Relaxed surfaces of NiV3Mg4P16O48 (P-1)

Miller indices refer to the conventional cell with roughly a = 11.8 Å, b = 8.3 Å, c = 10.1 Å, alpha = 90.0°, beta = 119.0°, gamma = 90.0°. A slab's termination, or an adsorbate's site, needn't be the most stable one. Unless it was free, the lattice is the bulk crystal's, which may come from another functional.

A (11-1) slab (8 Mg, 2 Ni, 96 O, 32 P and 6 V atoms, net moment 10 μB), relaxed in r2SCAN+U:
144
Lattice="11.1952 0 0 -3.9554 12.4439 0 0 0 29.2517" pbc="T T F"
O 4.637 0.781 7.24
O 8.11 7.128 7.167
O -0.047 5.069 8.348
O 3.691 11.211 8.298
P 3.797 0.794 8.44
P 7.585 6.718 8.446
O 6.322 5.898 8.56
O -0.991 11.866 8.669
O 3.954 5.107 9.188
O -3.524 11.588 9.152
P -2.169 11.334 9.648
P 5.303 5.071 9.746
P 3.509 11.217 9.727
O 4.614 0.944 9.807
P -0.167 5.019 9.785
O 8.232 7.061 9.763
O 6.049 3.768 9.884
O -1.734 9.92 9.959
O 2.122 10.477 10.139
O 9.661 4.268 10.201
Mg 6.338 1.91 10.377
O 7.493 0.099 10.516
O 0.889 3.993 10.489
Mg -1.238 8.157 10.486
O 4.523 10.198 10.494
O -0.113 6.333 10.592
O 5.508 6.006 10.968
O -1.942 12.233 10.982
O 2.847 2.648 11.309
O 8.191 2.598 11.258
O 0.618 8.88 11.265
O 6.494 8.852 11.287
V 3.563 0.741 11.502
V 9.233 0.745 11.527
P 8.835 3.95 11.513
P 1.312 10.218 11.458
P 1.995 3.831 11.595
Ni 7.178 6.915 11.577
V 1.647 7.002 11.553
P 5.65 10.026 11.578
O 2.671 5.157 11.835
O 6.318 11.364 11.813
O 8.004 5.089 11.936
O 0.498 11.395 11.855
O 5.338 1.652 12.235
O -0.152 1.495 12.346
O -2.208 7.845 12.26
O 3.447 7.754 12.344
O 2.388 10.038 12.62
O 9.932 3.747 12.661
Mg 4.451 5.876 12.738
Mg -3.139 12.057 12.735
O 1.175 3.549 12.952
O 4.824 9.771 12.951
O 5.221 4.062 13.103
O -2.33 10.276 13.094
P -0.165 2.735 13.221
P 3.464 9.001 13.208
O 2.579 0.702 13.374
O 8.466 0.725 13.421
P 5.388 2.64 13.392
O 6.18 6.917 13.4
O 0.889 6.976 13.442
P -2.193 8.851 13.389
O 6.752 2.431 14.173
O -0.838 8.665 14.213
O 4.313 2.173 14.475
O 7.921 8.401 14.472
P 7.624 1.142 14.55
O 3.613 5.81 14.581
P 0.032 7.377 14.563
O 7.262 11.973 14.597
P 3.246 1.012 14.689
O -0.336 2.579 14.671
P 6.848 7.247 14.701
O 3.255 8.86 14.655
O -1.035 6.216 14.776
O 2.596 12.432 14.779
O 0.16 12.167 15.039
O 7.721 5.957 15.079
O 2.389 1.412 15.81
O 6.007 7.664 15.831
O 8.293 1.471 15.852
P 9.084 5.748 15.86
O 0.699 7.686 15.878
P 1.515 11.982 15.863
P 3.443 5.653 16.031
P 7.053 11.831 16.044
O 9.251 4.327 16.149
O 1.652 10.557 16.158
O 2.102 4.84 16.3
O 5.694 11.062 16.301
Mg 10.022 2.512 16.513
Mg 2.461 8.775 16.517
O 4.541 4.641 16.591
O -3.066 10.795 16.631
O -0.17 0.634 16.908
O 3.429 6.893 16.906
O 5.485 0.544 16.992
O -2.06 6.737 17.016
O 6.469 3.3 17.316
O 0.606 3.231 17.416
O -1.176 9.437 17.397
O 4.199 9.469 17.439
V 1.631 1.386 17.699
Ni 7.294 1.473 17.675
P 5.638 4.438 17.739
P 1.283 4.557 17.657
V -0.286 7.647 17.749
V 5.239 7.643 17.725
P 4.867 10.806 17.673
P -1.99 10.614 17.794
O 0.43 5.74 17.943
O 6.281 5.791 17.993
O -1.296 11.952 17.987
O 4.023 11.98 17.965
O 8.964 2.383 18.284
O 1.264 8.599 18.27
O 3.391 2.055 18.66
O 6.979 8.29 18.736
Mg 4.516 0.231 18.766
O 2.388 4.395 18.763
O 5.994 10.634 18.757
Mg 8.135 6.478 18.875
O 4.812 4.121 19.051
O -2.8 10.355 19.113
O 1.056 10.913 19.292
O 8.424 4.621 19.368
O -1.336 7.444 19.444
O 6.241 1.328 19.489
P 9.169 3.318 19.505
P 3.444 3.369 19.466
P 7.008 9.615 19.525
P 1.491 9.498 19.603
O -0.677 3.281 20.063
O 2.846 9.245 20.1
O 0.313 8.966 20.582
O 8.15 2.491 20.692
P 6.888 1.67 20.806
P -0.52 7.595 20.812
O 3.325 3.319 20.904
O 6.826 9.621 20.954
O -1.359 7.607 22.012
O 6.362 1.261 22.084

A (-111) slab (8 Mg, 2 Ni, 96 O, 32 P and 6 V atoms, net moment 10 μB), relaxed in r2SCAN+U with the first 76 atoms held:
144
Lattice="11.1952 0 0 -3.9601 12.459 0 0 0 29.3983" pbc="T T F"
O -0.688 2.481 11.504
O 2.934 8.738 11.518
Mg 8.413 6.603 11.641
Mg 4.775 0.381 11.655
O 8.068 2.685 11.794
O 0.491 8.88 11.817
O 3.961 2.179 11.944
O 7.6 8.408 11.946
P 9.41 3.501 12.07
P 1.812 9.727 12.092
P 3.786 3.61 12.212
P 7.423 9.836 12.229
O 0.744 5.524 12.301
O 6.669 5.571 12.255
O 4.382 11.74 12.337
O -0.906 11.79 12.276
O 2.448 3.791 13.059
O 6.087 10.009 13.086
O 4.893 4.084 13.268
O -2.667 10.301 13.294
P 1.579 5.085 13.429
O 5.582 0.445 13.48
O 9.566 3.621 13.523
P 5.971 5.226 13.543
O -1.98 6.676 13.46
O 1.973 9.848 13.543
P 5.217 11.299 13.46
P -1.586 11.439 13.575
O 2.66 6.223 13.709
O 6.295 12.44 13.735
O 1.505 0.275 13.944
O 5.101 6.516 13.917
O 0.899 4.735 14.727
O 6.806 4.784 14.666
O -0.751 11.001 14.702
O 4.519 10.954 14.748
P 0.167 0.456 14.791
P 3.765 6.689 14.774
P 5.739 0.564 14.933
P -1.819 6.797 14.912
O -0.008 1.887 15.06
O 3.588 8.117 15.057
O 7.08 1.381 15.209
O -0.498 7.645 15.186
Mg -0.822 3.684 15.348
Mg 2.775 9.921 15.362
O 4.641 1.584 15.5
O 8.254 7.786 15.485
O 9.405 5.552 15.765
O 1.771 11.782 15.796
O 3.796 5.7 15.916
O -3.771 11.934 15.938
O 8.639 2.957 16.3
O 6.344 9.097 16.342
O 1.022 9.232 16.31
O 2.705 2.836 16.392
P 7.956 1.633 16.523
P 0.375 7.885 16.504
V 1.975 4.787 16.592
V 7.573 4.787 16.592
Ni -0.005 11.016 16.592
V 5.593 11.016 16.592
P 3.576 1.689 16.679
P 7.19 7.94 16.66
O 8.802 0.477 16.841
O 1.246 6.738 16.792
O 2.929 0.342 16.873
O 6.507 6.617 16.883
O 3.762 10.099 17.245
O 0.155 3.874 17.267
O 5.741 4.022 17.418
O -1.78 10.251 17.388
O 6.892 1.787 17.698
O -0.69 7.99 17.684
Mg 4.773 5.89 17.835
Mg -2.784 12.111 17.821
O 8.99 1.371 7.175
O 1.373 7.498 7.236
P 9.197 1.446 8.606
P 1.574 7.624 8.665
O -0.651 2.278 8.944
O 2.944 8.434 8.974
O 8.114 2.522 9.26
O 0.523 8.75 9.279
O 9.186 0.263 9.528
O 1.538 6.478 9.635
O 4.573 9.951 10.044
O 0.919 3.789 10.08
P 0.28 2.453 10.203
P 3.894 8.643 10.216
O 6.226 3.66 10.321
O 1.173 1.261 10.362
O 4.767 7.446 10.409
O -1.365 9.867 10.367
V 3.683 11.773 10.432
P 7.141 2.507 10.477
Ni 0.078 5.539 10.486
V 5.385 5.541 10.484
P -0.443 8.713 10.502
V -2.19 11.785 10.501
O 6.469 1.148 10.638
O -1.095 7.339 10.642
O 3.753 4.617 11.111
O 7.381 10.863 11.145
O 9.397 4.765 11.206
O 1.767 10.992 11.236
O 4.448 1.927 18
O 8.065 8.188 17.976
O 0.516 1.479 18.217
O 4.097 7.709 18.214
P -1.792 8.995 18.232
P 5.768 2.762 18.256
O 3.074 4.98 18.433
P 3.872 9.159 18.438
O 0.792 11.048 18.443
O 6.708 11.196 18.437
P 0.279 2.925 18.453
O 8.387 4.777 18.509
O 10.134 3.086 19.298
O 2.523 9.339 19.264
O 1.418 3.408 19.433
O 5.017 9.637 19.411
P 1.629 10.649 19.605
O 5.942 2.885 19.715
P 9.233 4.382 19.666
O -1.629 9.119 19.692
P 2.465 4.591 19.789
P 6.075 10.809 19.783
O -0.948 5.549 19.942
O 2.659 11.803 19.884
O 1.492 5.803 20.168
O 5.101 12.025 20.154
O 3.396 4.191 20.831
O 0.881 10.273 20.847
O 6.984 10.395 20.839
O 8.496 3.989 20.909
Mg 7.187 2.657 21.14
P 0.186 5.732 21.131
Mg -0.382 8.905 21.119
P 3.78 11.946 21.095
O 7.544 0.892 21.586
O -0.017 7.148 21.589
O 0.19 4.603 22.045
O 3.758 10.795 21.981

A (001) slab (8 Mg, 2 Ni, 96 O, 32 P and 6 V atoms, net moment 10 μB), relaxed in r2SCAN+U with the first 90 atoms held:
144
Lattice="8.2785 0 0 -0.0093 11.785 0 0 0 33.9241" pbc="T T F"
O 2.962 1.784 11.617
O 7.067 7.688 11.62
O 1.408 5.435 11.681
O 5.561 11.341 11.718
O 6.868 5.183 11.84
O 2.686 11.073 11.888
P 1.982 0.604 12.047
P 6.117 6.477 12.026
Mg 6.619 3.202 12.52
Mg 2.46 9.08 12.534
P 1.958 5.772 13.003
P 6.106 11.677 13.039
O 6.847 1.201 13.173
O 2.695 7.077 13.158
O 1.449 0.933 13.375
O 2.924 4.584 13.449
O 5.568 6.768 13.357
O 7.07 10.487 13.479
O 5.19 3.606 13.864
O 1.048 9.487 13.883
O 8.142 3.48 13.988
O 4.018 9.375 14.003
O 0.821 5.807 14.131
O 4.967 11.707 14.164
P 4.029 4.19 14.543
P 8.174 10.082 14.567
V 8.265 1.472 14.745
V 4.121 7.365 14.745
P 0.068 4.647 14.923
P 4.212 10.539 14.947
O 3.274 3.022 15.326
O 7.42 8.923 15.359
O 4.223 5.354 15.487
O 0.099 11.249 15.502
O 7.194 5.242 15.607
O 3.051 11.123 15.626
O 1.171 4.242 16.011
O 5.317 10.145 16.041
O 6.801 2.011 16.115
O 2.673 7.961 16.133
O 1.403 1.743 16.317
O 5.547 7.652 16.333
P 2.136 3.052 16.451
P 6.283 8.958 16.487
Mg 5.782 5.649 16.956
Mg 1.623 11.527 16.97
P 6.268 2.34 17.443
P 2.124 8.253 17.464
O 5.555 3.656 17.602
O 1.373 9.546 17.65
O 2.68 3.389 17.772
O 6.833 9.295 17.809
O 5.289 1.16 17.873
O 1.174 7.042 17.87
O 3.038 0.161 18.313
O 7.186 6.075 18.31
O 4.227 5.937 18.406
O 0.06 11.779 18.438
O 7.417 2.343 18.556
O 3.268 8.268 18.581
P 4.202 0.753 18.978
P 0.072 6.671 18.972
V 4.119 3.927 19.163
Ni 8.254 9.819 19.163
P 4.036 7.101 19.348
P 8.166 1.183 19.353
O 4.961 11.371 19.744
O 0.821 5.511 19.77
O 4.011 1.917 19.92
O 8.168 7.86 19.888
O 1.052 1.779 20.016
O 5.2 7.693 20.013
O 7.064 0.812 20.455
O 2.949 6.694 20.452
O 1.396 10.344 20.517
O 5.558 4.465 20.554
O 2.683 4.198 20.723
O 6.856 10.093 20.675
P 1.97 5.514 20.883
P 6.105 11.386 20.862
Mg 2.457 2.205 21.37
Mg 6.606 8.112 21.355
P 1.946 10.681 21.838
P 6.103 4.802 21.874
O 2.691 0.202 21.993
O 6.835 6.111 22.008
O 1.437 5.843 22.21
O 5.556 11.678 22.192
O 7.067 3.612 22.314
O 2.912 9.494 22.284
O 2.592 3.249 7.234
O 7.073 8.791 7.272
P 6.369 9.155 8.49
P 2.079 3.281 8.588
Mg 1.605 6.365 8.617
O 5.437 10.296 8.673
O 1.195 4.531 8.909
O 1.188 2.048 9.016
O 5.544 7.825 9.027
O 3.227 7.011 9.227
O 7.164 1.076 9.436
O 4.116 1.012 9.553
O 0.025 6.835 9.635
O 3.212 3.363 9.725
O 7.466 9.242 9.735
P 4.352 7.598 10.008
P 0.031 1.68 10.081
V 4.241 10.866 10.251
P 4.018 2.184 10.462
Ni 0.013 4.819 10.48
P 8.148 8.086 10.515
O 4.948 6.438 10.933
O 4.02 8.787 10.873
O 0.822 0.587 10.96
O 8.122 2.917 10.99
O 5.18 2.812 11.127
O 1.106 8.563 11.154
O 5.228 8.593 22.716
O 1.026 2.596 22.766
O 3.963 2.525 22.911
O 0.782 10.739 22.94
O 4.957 4.848 22.977
O 8.145 8.391 23.021
P 8.148 3.22 23.449
P 4.002 9.07 23.373
V 4.125 0.554 23.471
V 0.093 6.321 23.655
P 4.168 3.741 23.841
P 0.207 9.581 23.881
O 3.312 7.913 24.148
O 7.369 2.037 24.205
O 4.188 10.297 24.282
O 8.257 4.393 24.354
O 3.032 4.335 24.512
O 7.37 10.162 24.68
O 1.416 9.365 24.843
O 5.329 3.337 24.889
O 5.401 0.857 25.093
O 1.276 6.901 25.241
Mg 5.754 10.785 25.323
P 6.251 2.141 25.36
P 2.226 8.03 25.399
O 2.94 8.408 26.608
O 6.781 2.262 26.702

A (110) slab (8 Mg, 2 Ni, 96 O, 32 P and 6 V atoms, net moment 9.2 μB), relaxed in r2SCAN+U with the first 62 atoms held:
144
Lattice="10.1079 0 0 4.3937 13.2141 0 0 0 28.1061" pbc="T T F"
O 5.114 10.977 11.844
O 7.928 4.412 11.857
O 6.854 2.19 11.994
P 6.622 3.764 12.039
O 3.988 8.785 12.021
P 3.793 10.366 12.034
P 1.619 3.655 12.172
O 9.104 7.024 12.232
P 8.831 10.265 12.158
O 1.868 0.408 12.251
P 6.069 0.83 12.314
O 10.958 4.948 12.265
P 3.22 7.409 12.309
O 8.08 11.566 12.262
P 0.484 0.978 12.445
P 7.714 7.582 12.429
O 10.722 2.54 12.734
O 7.832 9.147 12.719
O 4.691 1.181 12.826
O 2.937 3.58 12.82
O 11.938 7.727 12.807
O 10.148 10.194 12.801
O 4.087 6.528 13.095
O 11.33 13.159 13.097
O 5.83 4.105 13.275
O 13.122 10.756 13.261
O 6.836 6.996 13.447
O 9.703 0.403 13.46
Mg 10.53 6.401 13.734
Mg 7.678 13.034 13.735
Ni 4.373 2.844 14.053
V 11.624 9.451 14.053
Mg 5.463 5.869 14.372
Mg 12.719 12.501 14.372
O 9.151 5.285 14.646
O 6.305 11.906 14.659
O 2.916 1.584 14.831
O 10.127 8.147 14.845
O 11.918 5.743 15.009
O 9.053 12.375 15.011
O 5.81 2.109 15.286
O 4.055 4.508 15.28
O 2.992 8.709 15.305
O 11.31 11.176 15.299
O 8.132 3.148 15.372
O 5.308 9.755 15.388
P 8.263 4.71 15.661
P 5.426 11.321 15.677
O 7.897 0.741 15.841
P 2.677 4.858 15.793
O 5.061 7.337 15.844
P 9.921 11.493 15.797
P 7.128 2.034 15.934
O 6.879 5.28 15.855
P 4.309 8.637 15.948
O 4.036 11.879 15.874
P 2.125 1.924 16.067
O 1.893 3.499 16.113
P 9.347 8.537 16.072
O 9.152 10.118 16.085
O 0.819 1.276 16.249
O 8.027 7.926 16.262
Mg 3.09 4.802 8.015
O 1.625 3.686 8.195
O 12.443 10.738 8.322
O 5.51 0.338 8.39
O 2.719 6.657 8.407
O 9.627 10.756 8.433
O 4.827 4.414 8.522
Ni 4.568 7.356 8.469
O 6.394 7.495 8.458
Mg 11.289 12.244 8.518
O 0.57 1.636 8.919
O 6.948 2.977 8.89
O 8.559 8.495 8.915
O 8.481 0.265 9.035
O 4.231 9.204 9.12
P 8.585 10.069 9.23
P 10.917 3.141 9.325
P 5.659 3.458 9.346
P 13.032 9.845 9.338
O 8.214 6.061 9.433
P 7.517 7.374 9.402
O 7.198 10.59 9.391
O 5.042 12.458 9.518
P 9.849 0.418 9.583
P 4.801 0.695 9.647
O 11.924 8.67 9.642
O 4.621 2.259 9.744
O 9.644 3.772 9.713
P 12.115 7.12 9.679
O 3.479 0.11 9.941
O 10.844 6.442 9.924
O 1.798 3.203 10.631
O 9.198 9.902 10.698
O 5.861 0.254 10.831
O 5.68 4.137 10.82
O 3.07 6.798 10.839
O 12.956 10.61 10.76
V 6.575 12.017 10.776
V 9.385 5.399 10.877
O 7.051 7.68 10.944
O 9.756 0.97 11.088
O 6.264 11.34 17.039
O 8.929 4.616 17.162
V 9.43 0.269 17.32
O 2.815 5.459 17.283
V 6.588 6.908 17.258
O 10.279 8.16 17.307
O 10.117 12.029 17.315
O 3.091 1.68 17.351
O 6.791 2.416 17.408
O 4.125 9.061 17.513
O 12.526 12.157 18.19
O 5.071 5.935 18.35
O 6.414 8.571 18.444
O 11.374 10.004 18.388
O 4.101 3.621 18.507
P 3.84 5.163 18.461
P 11.208 11.576 18.477
P 6.162 11.899 18.535
O 5.295 13.099 18.614
O 8.823 1.748 18.727
P 8.461 4.937 18.67
O 7.827 6.262 18.739
P 3.054 2.392 18.762
P 10.304 8.83 18.776
P 5.133 9.182 18.812
P 7.423 2.229 18.865
O 1.731 3.019 19.041
O 7.533 12.013 19.095
O 7.462 3.818 19.205
O 5.311 10.699 19.201
O 9.039 9.334 19.268
O 9.661 4.816 19.568
O 11.122 7.84 19.589
Mg 9.111 13.174 19.556
O 6.389 1.548 19.675
O 3.005 5.58 19.707
O 3.63 1.523 19.799
Mg 2.83 7.568 19.763
O 10.517 11.922 19.751
O 4.319 8.632 19.951
V 11.395 4.561 20.163
